Relaxed structures: amorphous Ge22.5Sb13Se64.5

A learned potential made each cell by melting and quenching, and set its density. DFT then relaxed only the atoms.

A cell of the glass (Ge18Sb10Se51), relaxed in r2SCAN-D3:
79
Lattice="13.5587 0 0 0 13.5587 0 0 0 13.5587" pbc="T T T"
Ge 7.758 8.459 0.024
Se 12.533 2.644 0.061
Sb 0.91 12.399 0.152
Se 11.775 6.552 0.369
Se 8.604 2.372 0.57
Se 2.187 7.14 0.595
Se 9.275 10.135 0.791
Se 5.236 4.798 1.097
Sb 7.818 5.152 1.292
Ge 10.74 2.431 1.602
Se 7.157 7.658 2.254
Sb 12.904 5.373 2.389
Se 7.129 12.798 2.387
Se 10.959 0.319 2.656
Se 3.275 12.694 2.871
Se 10.759 4.135 3.22
Se 4.26 9.199 3.175
Ge 8.873 0.13 3.745
Sb 2.343 1.431 3.696
Se 12.465 7.555 3.737
Se 2.01 8.785 3.657
Se 4.784 2.274 3.755
Ge 5.322 13.524 3.753
Sb 9.041 8.538 4.061
Se 8.067 2.145 4.743
Se 5.769 5.849 4.757
Se 13.176 11.62 4.83
Ge 5.296 8.153 5.041
Se 9.129 6.26 5.317
Se 9.524 12.068 5.33
Se 7.127 9.63 5.396
Sb 2 10.683 5.441
Ge 11.428 6.751 5.73
Se 5.649 12.759 5.985
Se 2.067 0.714 6.2
Se 11.777 1.757 6.331
Se 2.615 4.467 6.364
Ge 6.936 1.075 6.565
Se 10.817 8.903 6.684
Se 3.9 8.12 6.944
Ge 12.516 10.609 6.851
Se 12.52 5.184 7.002
Ge 10.432 13.553 6.993
Sb 4.795 5.625 7.167
Ge 3.241 2.394 7.316
Ge 10.535 3.656 7.412
Se 0.921 9.593 7.577
Se 5.606 2.596 7.81
Se 8.494 0.595 8.28
Se 11.581 12.082 8.472
Sb 8.383 9.898 8.556
Se 7.524 7.455 8.997
Se 6.044 10.868 9.086
Se 2.046 2.597 9.343
Se 11.534 2.902 9.593
Sb 5.418 8.563 10.061
Se 4.423 13.2 10.511
Se 1.692 8.367 10.807
Se 10.392 4.536 10.909
Se 9.662 9.519 10.879
Ge 2.656 1.037 11.021
Se 4.179 5.504 11.021
Se 0.567 4.689 11.175
Se 0.654 13.389 11.297
Se 6.454 2.6 11.411
Se 7.767 12.838 11.451
Sb 9.451 1.325 11.762
Ge 2.113 6.326 11.919
Ge 9.433 11.339 12.313
Ge 12.149 4.758 12.472
Se 11.099 12.983 12.546
Ge 5.61 0.437 12.553
Ge 4.81 3.777 12.569
Se 8.297 6.367 12.587
Se 5.917 9.451 12.585
Ge 1.598 9.185 13.038
Se 3.038 2.251 13.11
Se 13.073 10.202 13.51
Se 3.072 10.959 13.47

A cell of the glass (Ge18Sb10Se51), relaxed in r2SCAN-D3:
79
Lattice="13.5587 0 0 0 13.5587 0 0 0 13.5587" pbc="T T T"
Sb 10.483 13.273 0.19
Ge 6.085 13.292 0.43
Se 10.201 10.42 0.792
Se 13.369 12.773 0.992
Se 12.048 6.696 1.215
Ge 12.45 10.541 1.163
Sb 8.155 3.134 1.277
Ge 9.834 5.918 1.39
Se 8.162 7.56 1.463
Sb 2.129 2.598 1.718
Se 2.583 0.078 2.249
Se 6.006 4.359 2.298
Se 6.529 0.204 2.739
Se 10.179 0.344 2.714
Se 13.274 2.681 2.722
Ge 12.544 0.431 2.921
Se 9.789 4.17 3
Se 6.245 9.868 2.958
Se 13.33 9.686 3.2
Sb 8.71 9.095 3.429
Ge 11.996 7.507 3.526
Ge 4.366 0.354 3.74
Se 4.205 6.761 3.743
Se 0.649 6.274 4.091
Sb 6.429 3.348 4.625
Ge 11.779 11.023 4.857
Se 4.066 2.319 4.986
Se 13.158 13.074 4.989
Ge 5.892 10.696 5.109
Se 8.233 7.174 5.188
Sb 2.536 8.052 5.255
Se 4.002 12.087 5.29
Ge 5.923 6.999 5.381
Se 8.034 11.613 5.627
Se 9.572 1.428 6.413
Se 0.054 3.212 6.38
Ge 0.333 5.555 6.376
Se 5.747 4.986 6.602
Se 5.142 8.931 6.67
Se 13.298 10.242 6.692
Sb 7.438 0.104 7.118
Se 11.761 6.357 7.075
Se 2.201 6.556 7.404
Se 8.792 3.252 7.734
Ge 12.274 8.508 7.879
Se 9.905 9.171 8.143
Sb 10.593 11.807 8.487
Ge 0.458 2.589 8.673
Se 2.704 1.847 8.87
Sb 2.238 12.842 8.958
Se 12.728 0.689 9.292
Se 10.441 3.792 9.327
Se 8.267 12.552 9.282
Se 4.763 12.405 9.554
Se 7.427 6.735 9.748
Se 0.24 8.524 9.685
Se 0.057 4.468 10.06
Ge 9.027 8.346 10.333
Se 3.919 8.425 10.375
Sb 10.528 1.582 10.679
Se 3.889 4.456 10.739
Se 11.123 11.357 11.017
Ge 6.114 8.096 11.239
Ge 12.287 9.271 11.333
Se 1.709 12.4 11.447
Se 7.642 9.89 11.489
Se 10.784 7.427 11.565
Ge 1.742 4.13 11.71
Ge 3.646 6.539 11.843
Ge 4.008 12.692 11.795
Se 4.695 1.212 12.774
Se 1.273 2.147 12.838
Se 8.042 13.557 12.759
Se 11.294 2.3 12.93
Se 1.615 6.14 12.98
Se 8.828 4.924 13.061
Se 0.259 9.503 13.098
Se 5.481 7.001 13.248
Se 4.975 11.244 13.434

A cell of the glass (Ge18Sb10Se51), relaxed in r2SCAN-D3:
79
Lattice="13.5587 0 0 0 13.5587 0 0 0 13.5587" pbc="T T T"
Se 2.622 12.839 0.051
Se 4.981 5.711 0.241
Ge 7.196 5.018 0.905
Se 4.778 9.986 1.115
Se 11.452 11.877 1.071
Se 7.989 7.336 1.189
Se 0.853 9.787 1.689
Ge 2.786 11.17 1.706
Se 5.813 0.065 2.127
Ge 3.271 0.633 2.143
Se 11.111 4.985 2.394
Se 11.515 8.582 2.356
Sb 4.657 3.309 2.481
Sb 13.217 6.592 2.451
Ge 9.906 6.949 2.796
Se 7.232 3.995 2.976
Se 3.104 5.308 3.134
Se 8.684 11.59 3.456
Se 2.562 12.442 3.673
Ge 6.399 12.171 3.9
Se 5.289 10.078 4.304
Se 0.189 3.03 4.395
Se 8.687 7.376 4.76
Se 4.168 2.323 4.879
Ge 2.353 3.898 4.885
Se 10.733 0.748 5.302
Ge 8.966 12.739 5.491
Se 12.412 6.637 5.939
Se 1.431 9.611 5.866
Se 6.737 13.416 5.907
Se 9.914 3.885 6.076
Ge 10.105 6.154 6.289
Sb 12.962 4.193 6.613
Ge 4.772 10.092 6.589
Se 3.163 8.289 6.687
Se 2 4.942 6.92
Sb 6.942 3.406 7.113
Se 6.135 5.929 7.223
Se 0.069 12.826 7.18
Ge 11.328 13.369 7.398
Se 9.71 11.647 7.476
Se 3.76 11.97 7.623
Ge 0.303 10.555 7.777
Se 4.688 2.265 8.033
Se 6.639 9.769 8.034
Se 11.832 9.419 8.327
Se 9.604 7.109 8.463
Se 10.867 1.596 8.972
Ge 7.597 6.002 9.07
Se 1.597 1.98 9.232
Ge 5.39 11.376 9.274
Se 7.905 3.711 9.529
Se 0.551 6.5 9.607
Se 1.39 10.268 9.883
Ge 4.89 1.253 10.133
Se 3.966 4.944 10.053
Ge 13.214 8.641 10.077
Se 6.685 13.208 10.062
Sb 2.938 7.329 10.309
Se 2.691 0.258 10.371
Se 6.911 7.359 10.932
Se 11.017 11.74 10.91
Sb 0.191 3.188 11.017
Ge 11.063 0.556 11.095
Se 4.54 10.343 11.196
Ge 4.012 4.162 12.228
Se 5.381 2.24 12.297
Sb 9.05 6.867 12.281
Se 12.22 8.641 12.293
Se 12.962 1.161 12.392
Se 9.159 0.797 12.55
Se 8.705 4.323 12.792
Se 2.325 7.619 12.843
Ge 9.774 12.092 12.946
Sb 5.653 11.862 13.048
Se 1.786 3.697 13.113
Sb 0.114 6.324 13.055
Se 8.064 10.55 13.246
Sb 13.39 11.004 13.156

A cell of the glass (Ge17Sb10Se50), relaxed in r2SCAN-D3:
77
Lattice="13.4495 0 0 0 13.4495 0 0 0 13.4495" pbc="T T T"
Ge 1.91 12.361 0.219
Se 11.793 3.336 0.507
Se 7.706 3.809 0.795
Sb 11.773 0.738 0.991
Se 4.254 3.834 1.51
Sb 1.654 4.303 1.477
Sb 8.082 7.573 1.509
Sb 8.37 11.937 1.638
Se 8.949 0.931 1.709
Ge 9.916 3.987 1.724
Se 10.412 6.39 2.093
Se 1.728 6.852 2.248
Se 10.768 11.046 2.168
Se 1.612 11.672 2.446
Se 5.084 13.381 2.419
Se 5.613 9.518 3.214
Se 12.406 1.011 3.458
Ge 2.961 13.298 3.534
Se 7.071 6.383 3.597
Ge 4.117 3.387 3.821
Se 2.159 1.987 4.099
Se 9.791 3.487 4.079
Ge 5.461 11.747 4.085
Ge 9.321 5.816 4.224
Sb 10.959 12.503 4.349
Se 6.289 2.595 4.449
Ge 1.51 6.107 4.524
Se 13.167 4.525 4.589
Se 3.637 5.251 5.204
Sb 7.191 9.225 5.255
Se 12.955 11.169 5.348
Se 7.419 11.894 5.352
Se 3.586 12.093 5.48
Se 10.14 7.203 5.865
Se 0.913 7.685 6.09
Sb 12.297 5.766 6.659
Se 5.029 8.781 6.657
Ge 6.258 2.856 6.809
Se 0.534 0.88 7.064
Se 10.679 3.561 7.202
Se 6.862 5.133 7.197
Se 4.112 2.103 7.403
Ge 12.735 12.343 7.382
Se 7.859 1.385 7.808
Se 10.408 12.341 7.945
Se 0.428 4.306 8.867
Ge 5.6 9.356 8.864
Se 3.381 5.578 9.037
Se 7.398 10.951 8.991
Ge 0.539 1.942 9.208
Ge 5.738 5.593 9.235
Ge 11.568 3.78 9.34
Se 10.352 8.742 9.348
Se 0.111 11.21 9.264
Sb 6.253 13.36 9.263
Ge 3.855 3.27 9.443
Se 3.489 10.279 9.388
Ge 11.24 10.923 9.695
Se 0.506 7.522 10.106
Se 6.684 7.607 10.106
Se 11.967 1.666 10.41
Se 2.488 1.716 10.594
Se 5.895 3.633 10.631
Se 10.478 5.33 10.745
Ge 11.702 7.409 10.805
Se 7.667 0.337 11.432
Ge 3.22 10.155 11.77
Se 10.871 11.641 11.931
Sb 8.305 11.379 12.064
Se 1.474 4.792 12.423
Se 0.93 10.564 12.423
Se 3.797 8.036 12.508
Sb 1.121 7.352 12.678
Se 4.153 12.063 12.824
Se 11.764 7.941 13.048
Se 7.476 5.86 13.143
Se 0.913 1.006 13.328

A cell of the glass (Ge18Sb10Se51), relaxed in r2SCAN-D3:
79
Lattice="13.5587 0 0 0 13.5587 0 0 0 13.5587" pbc="T T T"
Se 4.33 3.82 0.13
Sb 3.814 9.717 0.082
Sb 12.222 9.502 0.724
Ge 3.452 5.997 0.77
Se 9.677 8.499 1.097
Sb 2.088 2.898 1.203
Se 4.721 7.667 1.755
Se 9.302 12.461 1.753
Ge 9.744 4.809 1.998
Se 3.28 11.393 2.044
Se 13.155 12.614 2.074
Se 1.918 5.236 2.39
Se 7.552 5.494 2.382
Ge 9.051 10.214 2.527
Se 0.288 8.857 2.711
Ge 1.119 11.02 2.987
Se 9.749 2.602 3.165
Se 6.794 9.922 3.255
Se 11.331 5.901 3.374
Se 6.069 2.297 3.728
Sb 11.036 12.688 3.695
Sb 6.208 13.045 3.984
Se 0.085 3.04 4.163
Se 10.63 10.181 4.319
Ge 7.851 3.99 4.402
Ge 11.447 3.788 4.451
Se 1.51 11.679 5.234
Se 6.048 6.429 5.339
Se 2.373 7.76 5.388
Se 13.518 1.146 5.521
Sb 7.588 10.001 5.771
Se 7.997 12.605 5.8
Ge 5.019 2.211 5.904
Se 4.397 13.509 5.859
Se 3.176 3.639 5.984
Ge 1.376 9.655 6.421
Ge 4.455 7.793 6.531
Se 10.664 3.633 6.647
Se 12.643 9.222 6.931
Se 5.194 10.017 6.887
Ge 6.193 5.357 7.474
Se 6.559 2.987 7.573
Sb 12.538 2.183 7.724
Se 0.422 4.273 8.024
Se 8.302 6.262 8.137
Ge 2.445 3.049 8.193
Se 9.465 9.773 8.423
Se 2.344 0.693 8.525
Se 4.357 6.428 8.524
Se 2.152 10.267 8.587
Se 9.682 0.144 8.82
Ge 13.487 9.559 9.119
Se 5.751 12.477 9.315
Ge 10.268 11.595 9.727
Se 0.027 7.372 9.944
Se 10.499 3.686 10.104
Se 3.523 3.638 10.181
Ge 8.756 5.4 10.289
Ge 8.554 8.967 10.52
Se 12.504 11.274 10.496
Sb 3.855 1.036 10.684
Ge 9.87 1.469 10.836
Se 6.232 8.848 10.753
Ge 6.33 11.249 11.102
Se 9.909 7.215 11.338
Sb 0.099 1.934 11.397
Se 6.746 4.893 11.381
Se 8.937 11.077 11.716
Se 7.774 1.242 11.835
Se 2.787 6.575 12.108
Ge 0.813 7.843 12.133
Se 11.526 0.619 12.29
Se 1.884 0.401 12.415
Se 1.165 10.129 12.564
Se 5.532 11.824 13.22
Sb 7.619 3.412 13.341
Se 0.166 3.725 13.254
Se 10.159 4.211 13.347
Se 12.647 7.064 13.54

A cell of the glass (Ge18Sb10Se51), relaxed in r2SCAN-D3:
79
Lattice="13.5587 0 0 0 13.5587 0 0 0 13.5587" pbc="T T T"
Se 5.079 5.901 0.411
Sb 8.205 3.828 0.592
Se 2.525 8.969 0.714
Se 10.938 9.607 0.929
Sb 13.349 10.989 1.17
Se 6.325 9.144 1.38
Se 10.449 2.847 1.534
Se 6.108 13.159 1.473
Se 8.756 6.086 1.691
Se 3.942 2.467 1.889
Ge 6.529 6.858 1.988
Se 2.038 12.655 1.95
Se 11.946 13.074 2.018
Sb 8.493 0.186 2.436
Se 2.07 5.814 2.515
Sb 11.905 7.97 2.58
Se 0.15 2.638 2.947
Ge 0.425 0.237 3.061
Ge 5.296 0.996 3.198
Ge 2.333 3.552 3.228
Se 0.096 9.718 3.419
Se 7.3 2.098 3.857
Se 8.506 11.616 3.912
Se 5.888 6.1 4.159
Se 9.958 8.366 4.302
Ge 3.492 6.165 4.392
Sb 11.05 11.689 4.772
Se 4.232 13.372 4.929
Se 10.61 4.54 5.112
Se 6.343 9.665 5.085
Se 10.35 0.655 5.327
Se 0.419 13.178 5.406
Se 2.947 4.069 5.46
Se 2.703 8.127 5.467
Ge 10.661 6.795 5.92
Sb 6.195 12.052 6.114
Sb 12.548 1.681 6.152
Sb 8.276 4.541 6.344
Se 12.854 7.344 6.636
Ge 4.649 8.99 6.556
Se 10.62 10.788 7.273
Se 9.111 6.658 7.663
Se 4.278 11.027 7.704
Se 5.244 3.567 7.766
Se 5.79 7.413 7.925
Ge 12.393 9.346 7.855
Se 1.006 10.307 7.888
Se 8.887 2.774 8.199
Se 2.125 6.112 8.399
Se 11.701 0.849 8.598
Ge 4.424 5.644 8.666
Se 8.395 12.794 9.019
Se 1.706 2.276 9.301
Ge 6.974 3.316 9.424
Sb 0.543 12.171 9.643
Sb 7.346 10.482 9.777
Ge 13.002 2.199 9.942
Ge 1.445 4.55 10.015
Se 12.559 4.613 10.002
Ge 12.113 9.153 10.293
Se 7.15 5.452 10.524
Se 10.179 7.928 10.946
Se 11.948 11.413 10.907
Se 4.856 5.299 10.967
Ge 7.639 0 11.096
Se 6.193 1.857 11.145
Se 4.411 8.757 11.236
Se 0.358 8.041 11.408
Se 2.215 11.743 11.564
Se 9.541 3.745 11.79
Se 8.795 9.644 11.77
Se 6.268 11.752 11.779
Ge 2.219 9.446 11.965
Se 1.883 4.745 12.302
Se 12.94 1.758 12.352
Ge 12.976 4.475 12.625
Se 9.478 13.412 12.692
Ge 10.557 1.946 12.889
Ge 4.655 8.216 13.53
